Relaxed structures: P63/mmc BN(0001) on Pnma TaVO5(100)

14 cells of BN(0001) on 2 of TaVO5(100), with [10-10] along [011]; the film is strained by +3.0% and −1.5% in the plane and +0.7% along its normal. The learned potential PET-MAD placed the film on the substrate, for up to three pairs of terminations. DFT then relaxed up to 6 Å on each side of the interface, with the rest of the substrate held and the rest of the film rigid, and the same atoms of each slab alone.

The interface (84 B, 84 N, 80 O, 16 Ta and 16 V atoms), relaxed in r2SCAN+rVV10:
280
Lattice="5.5396 6.9512 0 -5.5396 6.9512 0 0 0 57.6" pbc="T T F"
O -1.376 6.663 6.977
O 4.163 6.663 6.977
V -1.396 7.246 8.436
V 4.144 7.246 8.436
O -2.844 8.257 8.634
O 2.696 8.257 8.634
O 0.03 1.33 8.662
O 0.03 8.281 8.662
O -1.394 5.915 9.604
O 4.145 5.915 9.604
Ta 1.382 2.151 9.741
Ta 1.382 9.102 9.741
O 2.738 3.493 10.146
O 2.738 10.444 10.146
O 0.051 3.513 10.164
O 0.051 10.465 10.164
Ta -1.387 4.487 10.899
Ta -1.387 11.439 10.899
O -4.147 8.057 11.244
O 1.392 8.057 11.244
O -2.8 5.681 11.894
O -0.01 5.71 11.903
O 2.74 5.681 11.894
O -0.01 12.662 11.903
V -4.164 6.563 12.212
V 1.376 6.563 12.212
O -1.388 3.55 12.682
O -1.388 10.501 12.682
O -4.155 7.129 13.806
O 1.385 7.129 13.806
V -1.385 3.281 14.391
V -1.385 10.232 14.391
O 0.007 2.395 14.779
O -2.777 9.346 14.779
O 0.007 9.347 14.779
O 2.763 9.347 14.779
O -1.385 4.744 15.275
O -1.385 11.695 15.275
Ta -4.155 8.05 15.535
Ta 1.385 8.05 15.535
O 0 0 16.228
O -2.77 6.951 16.228
O 0 6.951 16.228
O 2.77 6.951 16.228
Ta -1.385 5.852 16.922
Ta 4.155 5.852 16.922
O 1.385 2.207 17.181
O 1.385 9.158 17.181
O -2.763 4.556 17.677
O -0.007 4.556 17.677
O 2.777 4.556 17.677
O -0.007 11.507 17.677
V 1.385 3.67 18.066
V 1.385 10.622 18.066
O -1.385 6.773 18.651
O 4.155 6.773 18.651
O 1.385 3.298 19.749
O 1.385 10.249 19.749
V -1.385 7.146 20.334
V 4.155 7.146 20.334
O 0.007 1.08 20.722
O -2.777 8.031 20.722
O 0.007 8.031 20.722
O 2.763 8.031 20.722
O -1.385 5.682 21.218
O 4.155 5.682 21.218
Ta 1.385 2.377 21.478
Ta 1.385 9.328 21.478
O -2.77 3.476 22.171
O 0 3.476 22.171
O 2.77 3.476 22.171
O 0 10.427 22.171
Ta -1.385 4.574 22.865
Ta -1.385 11.526 22.865
O -4.155 8.22 23.124
O 1.385 8.22 23.124
O -2.763 5.871 23.62
O -0.007 5.871 23.62
O 2.777 5.871 23.62
O -0.007 12.822 23.62
V -4.155 6.756 24.009
V 1.385 6.756 24.009
O -1.385 3.653 24.594
O -1.385 10.605 24.594
O -4.158 7.063 25.708
O 1.383 7.056 25.709
V -1.523 3.113 26.193
V -1.518 10.062 26.193
O 2.526 9.367 26.441
O -3.013 9.375 26.451
O -0.282 2.078 26.563
O -0.283 9.019 26.554
O -1.393 4.619 27.143
O -1.373 11.565 27.146
Ta -4.22 8.007 27.483
Ta 1.322 7.998 27.481
O 0.027 6.87 28.25
O -2.676 7.158 28.174
O 2.866 7.153 28.171
O 0.029 13.823 28.252
Ta -1.476 5.684 28.636
Ta 4.073 5.68 28.638
O 1.188 2.459 28.789
O 1.188 9.416 28.771
O -2.986 4.889 29.53
O 2.552 4.891 29.52
V 1.202 3.831 29.907
O -0.313 4.761 29.853
V 1.205 10.771 29.906
O -0.312 11.706 29.86
O 1.407 10.172 31.344
O 1.399 3.263 31.359
N 0.265 6.12 33.943
N 2.64 7.115 33.942
N -0.525 1.158 33.963
B -1.055 2.494 33.979
B 1.32 3.484 33.99
N -0.131 3.638 33.986
B -3.034 3.981 33.991
N 2.244 4.633 33.983
B -0.658 4.972 33.963
N -2.109 5.128 33.961
B 1.716 5.967 33.958
B -2.637 6.464 33.966
N -4.088 6.617 33.967
B 4.091 6.963 33.957
B -0.261 7.458 33.961
N -1.712 7.611 33.959
B -4.613 7.956 33.984
B 2.11 8.452 33.966
N 0.66 8.605 33.98
B -2.243 8.947 33.99
N -3.691 9.099 34.021
N 3.035 9.597 33.982
B 0.133 9.942 33.997
N -1.317 10.093 33.985
N 1.056 11.089 34.027
B -1.847 11.429 33.979
B 0.528 12.421 33.988
N -0.923 12.577 33.963
B -0.526 1.199 37.244
N -1.056 2.534 37.243
N 1.318 3.527 37.245
B -0.132 3.68 37.243
N -3.033 4.024 37.245
B 2.243 4.673 37.243
N -0.658 5.017 37.242
B -2.109 5.17 37.243
N 1.716 6.01 37.24
B 0.266 6.163 37.241
N -2.638 6.505 37.243
B -4.088 6.66 37.245
N 4.09 7.003 37.241
B 2.639 7.157 37.241
N -0.265 7.499 37.242
B -1.715 7.652 37.244
N -4.616 7.996 37.245
N 2.11 8.492 37.242
B 0.659 8.645 37.243
N -2.242 8.989 37.246
B -3.692 9.143 37.244
B 3.034 9.639 37.243
N 0.132 9.982 37.246
B -1.318 10.135 37.246
B 1.057 11.128 37.245
N -1.847 11.472 37.244
N 0.528 12.464 37.245
B -0.923 12.618 37.244
N -0.503 1.113 40.525
B -1.031 2.449 40.527
B 1.343 3.442 40.527
N -0.107 3.595 40.525
B -3.009 3.938 40.527
N 2.267 4.588 40.525
B -0.635 4.931 40.527
N -2.085 5.085 40.525
B 1.739 5.924 40.527
N 0.289 6.078 40.525
B -2.614 6.421 40.527
N -4.064 6.574 40.525
B 4.113 6.917 40.527
N 2.663 7.071 40.525
B -0.24 7.414 40.527
N -1.69 7.567 40.525
B -4.592 7.91 40.527
B 2.135 8.407 40.527
N 0.684 8.56 40.525
B -2.218 8.903 40.527
N -3.668 9.057 40.525
N 3.058 9.553 40.525
B 0.156 9.896 40.527
N -1.294 10.05 40.525
N 1.08 11.043 40.525
B -1.822 11.386 40.527
B 0.552 12.379 40.527
N -0.898 12.532 40.525
B -0.505 1.116 43.786
N -1.033 2.452 43.785
N 1.341 3.445 43.785
B -0.109 3.599 43.786
N -3.011 3.941 43.785
B 2.265 4.592 43.786
N -0.637 4.934 43.785
B -2.088 5.088 43.786
N 1.737 5.928 43.785
B 0.286 6.081 43.786
N -2.616 6.424 43.785
B -4.066 6.578 43.786
N 4.111 6.921 43.785
B 2.66 7.074 43.786
N -0.242 7.417 43.785
B -1.692 7.571 43.786
N -4.594 7.914 43.785
N 2.133 8.41 43.785
B 0.682 8.564 43.786
N -2.22 8.907 43.785
B -3.671 9.06 43.786
B 3.056 9.557 43.786
N 0.154 9.9 43.785
B -1.296 10.053 43.786
B 1.078 11.046 43.786
N -1.824 11.389 43.785
N 0.55 12.382 43.785
B -0.901 12.536 43.786
N -0.499 1.108 47.161
B -1.027 2.444 47.162
B 1.347 3.437 47.162
N -0.103 3.591 47.161
B -3.005 3.934 47.162
N 2.271 4.584 47.161
B -0.631 4.927 47.162
N -2.082 5.08 47.161
B 1.743 5.92 47.162
N 0.292 6.073 47.161
B -2.61 6.416 47.162
N -4.06 6.57 47.161
B 4.117 6.913 47.162
N 2.667 7.066 47.161
B -0.236 7.409 47.162
N -1.686 7.563 47.161
B -4.588 7.906 47.162
B 2.138 8.402 47.162
N 0.688 8.556 47.161
B -2.214 8.899 47.162
N -3.664 9.052 47.161
N 3.062 9.549 47.161
B 0.16 9.892 47.162
N -1.29 10.045 47.161
N 1.084 11.038 47.161
B -1.818 11.381 47.162
B 0.556 12.374 47.162
N -0.895 12.528 47.161
B -0.494 1.137 50.523
N -1.023 2.473 50.524
N 1.352 3.466 50.524
B -0.099 3.62 50.523
N -3.001 3.962 50.524
B 2.276 4.613 50.523
N -0.627 4.955 50.524
B -2.077 5.109 50.523
N 1.747 5.949 50.524
B 0.297 6.103 50.523
N -2.605 6.445 50.524
B -4.055 6.599 50.523
N 4.121 6.941 50.524
B 2.671 7.096 50.523
N -0.231 7.438 50.524
B -1.681 7.592 50.523
N -4.584 7.935 50.524
N 2.143 8.431 50.524
B 0.693 8.585 50.523
N -2.21 8.928 50.524
B -3.66 9.082 50.523
B 3.067 9.578 50.523
N 0.165 9.921 50.524
B -1.286 10.075 50.523
B 1.088 11.068 50.523
N -1.814 11.41 50.524
N 0.56 12.403 50.524
B -0.89 12.557 50.523

The strained slab of P63/mmc BN(0001) alone (84 B and 84 N atoms), relaxed in r2SCAN+rVV10:
168
Lattice="5.5396 6.9512 0 -5.5396 6.9512 0 0 0 30.24" pbc="T T F"
N -0.503 1.146 6.759
B -1.03 2.482 6.759
B 1.344 3.475 6.759
N -0.107 3.629 6.759
B -3.009 3.971 6.759
N 2.267 4.622 6.759
B -0.635 4.965 6.759
N -2.085 5.118 6.759
B 1.739 5.958 6.759
N 0.289 6.112 6.759
B -2.613 6.454 6.759
N -4.064 6.608 6.759
B 4.114 6.951 6.759
N 2.663 7.105 6.759
B -0.239 7.447 6.759
N -1.69 7.601 6.759
B -4.592 7.943 6.759
B 2.135 8.44 6.759
N 0.684 8.594 6.759
B -2.218 8.937 6.759
N -3.668 9.091 6.759
N 3.058 9.587 6.759
B 0.157 9.93 6.759
N -1.294 10.084 6.759
N 1.08 11.077 6.759
B -1.822 11.419 6.759
B 0.552 12.412 6.759
N -0.898 12.566 6.759
B -0.508 1.18 10.102
N -1.037 2.516 10.101
N 1.337 3.509 10.101
B -0.113 3.662 10.102
N -3.015 4.005 10.101
B 2.262 4.655 10.102
N -0.641 4.998 10.101
B -2.091 5.152 10.102
N 1.733 5.991 10.101
B 0.283 6.145 10.102
N -2.62 6.488 10.101
B -4.069 6.641 10.102
N 4.107 6.985 10.101
B 2.657 7.138 10.102
N -0.246 7.481 10.101
B -1.695 7.634 10.102
N -4.598 7.977 10.101
N 2.128 8.474 10.101
B 0.679 8.627 10.102
N -2.224 8.97 10.101
B -3.674 9.124 10.102
B 3.053 9.62 10.102
N 0.15 9.963 10.101
B -1.3 10.117 10.102
B 1.074 11.11 10.102
N -1.828 11.453 10.101
N 0.546 12.446 10.101
B -0.904 12.599 10.102
N -0.511 1.169 13.483
B -1.04 2.504 13.484
B 1.334 3.498 13.484
N -0.116 3.651 13.483
B -3.018 3.994 13.484
N 2.258 4.644 13.483
B -0.644 4.987 13.484
N -2.094 5.141 13.483
B 1.73 5.98 13.484
N 0.28 6.134 13.483
B -2.622 6.477 13.484
N -4.073 6.63 13.483
B 4.104 6.973 13.484
N 2.654 7.127 13.483
B -0.248 7.47 13.484
N -1.698 7.623 13.483
B -4.601 7.966 13.484
B 2.126 8.463 13.484
N 0.676 8.616 13.483
B -2.227 8.959 13.484
N -3.677 9.113 13.483
N 3.05 9.609 13.483
B 0.147 9.952 13.484
N -1.303 10.106 13.483
N 1.071 11.099 13.483
B -1.831 11.442 13.484
B 0.543 12.435 13.484
N -0.907 12.588 13.483
B -0.514 1.172 16.744
N -1.042 2.508 16.743
N 1.332 3.501 16.743
B -0.118 3.655 16.744
N -3.02 3.997 16.743
B 2.256 4.648 16.744
N -0.646 4.99 16.743
B -2.096 5.144 16.744
N 1.728 5.984 16.743
B 0.278 6.137 16.744
N -2.624 6.48 16.743
B -4.075 6.634 16.744
N 4.102 6.977 16.743
B 2.652 7.13 16.744
N -0.25 7.473 16.743
B -1.701 7.627 16.744
N -4.603 7.97 16.743
N 2.124 8.466 16.743
B 0.673 8.62 16.744
N -2.229 8.963 16.743
B -3.679 9.116 16.744
B 3.047 9.613 16.744
N 0.145 9.956 16.743
B -1.305 10.109 16.744
B 1.069 11.102 16.744
N -1.833 11.445 16.743
N 0.541 12.438 16.743
B -0.909 12.592 16.744
N -0.508 1.164 20.119
B -1.036 2.5 20.12
B 1.339 3.493 20.12
N -0.112 3.647 20.119
B -3.014 3.99 20.12
N 2.262 4.64 20.119
B -0.64 4.983 20.12
N -2.09 5.136 20.119
B 1.734 5.976 20.12
N 0.284 6.129 20.119
B -2.618 6.472 20.12
N -4.069 6.626 20.119
B 4.108 6.969 20.12
N 2.658 7.122 20.119
B -0.244 7.465 20.12
N -1.695 7.619 20.119
B -4.597 7.962 20.12
B 2.13 8.458 20.12
N 0.679 8.612 20.119
B -2.223 8.955 20.12
N -3.673 9.108 20.119
N 3.054 9.605 20.119
B 0.151 9.948 20.12
N -1.299 10.101 20.119
N 1.075 11.094 20.119
B -1.827 11.437 20.12
B 0.547 12.43 20.12
N -0.903 12.584 20.119
B -0.503 1.193 23.481
N -1.031 2.529 23.481
N 1.343 3.522 23.481
B -0.107 3.676 23.481
N -3.01 4.018 23.481
B 2.267 4.669 23.481
N -0.636 5.011 23.481
B -2.086 5.165 23.481
N 1.739 6.005 23.481
B 0.288 6.159 23.481
N -2.614 6.501 23.481
B -4.064 6.655 23.481
N 4.113 6.997 23.481
B 2.663 7.151 23.481
N -0.24 7.494 23.481
B -1.69 7.648 23.481
N -4.592 7.991 23.481
N 2.134 8.487 23.481
B 0.684 8.641 23.481
N -2.218 8.984 23.481
B -3.668 9.138 23.481
B 3.058 9.634 23.481
N 0.156 9.977 23.481
B -1.294 10.131 23.481
B 1.08 11.124 23.481
N -1.823 11.466 23.481
N 0.552 12.459 23.481
B -0.899 12.613 23.481
